Relaxed point defects in SiNi2Cu2Be3 (Pn-3m)

Each is one defect in a periodic cell, named by the atoms that it adds and removes. Nearby atoms may have rearranged, and its site needn't be the most stable one. Unless it was free, the lattice is the bulk crystal's, which may come from another functional.

One interstitial H atom (Be12Cu8HNi8Si4), relaxed in r2SCAN with the lattice free:
33
Lattice="-5.384 -0.0019 -5.384 -0.0038 5.4326 -5.3783 5.3744 0 -5.3744" pbc="T T T"
Be -0.018 5.244 -13.468
Cu -1.375 4.088 -12.102
Ni 1.343 4.073 -12.113
Be -0.01 2.739 -10.793
Cu -1.37 1.365 -9.464
Cu -4.028 4.075 -9.468
Ni -1.37 4.096 -9.452
Cu 1.36 4.094 -9.455
Ni 4.025 4.076 -9.46
Ni 1.296 1.368 -9.4
H 0.113 1.368 -8.217
Si -2.702 2.726 -8.101
Si 2.699 2.74 -8.096
Be 5.37 2.742 -8.09
Be -0.014 2.925 -8.091
Be -2.69 5.43 -8.098
Be -0.009 5.429 -8.094
Cu -4.055 1.37 -6.765
Ni -1.332 1.368 -6.772
Cu 1.36 1.371 -6.735
Ni 4.029 1.369 -6.749
Cu -1.38 4.081 -6.733
Ni 1.361 4.095 -6.749
Si -0.004 0.011 -5.403
Be 2.683 0.018 -5.406
Be -2.702 0.053 -5.405
Be -2.699 2.684 -5.403
Be -0.005 2.728 -5.412
Be 2.685 2.721 -5.404
Si -0.003 5.432 -5.424
Ni 1.338 1.369 -4.058
Cu -1.339 1.367 -4.049
Be 2.691 0.01 -2.716
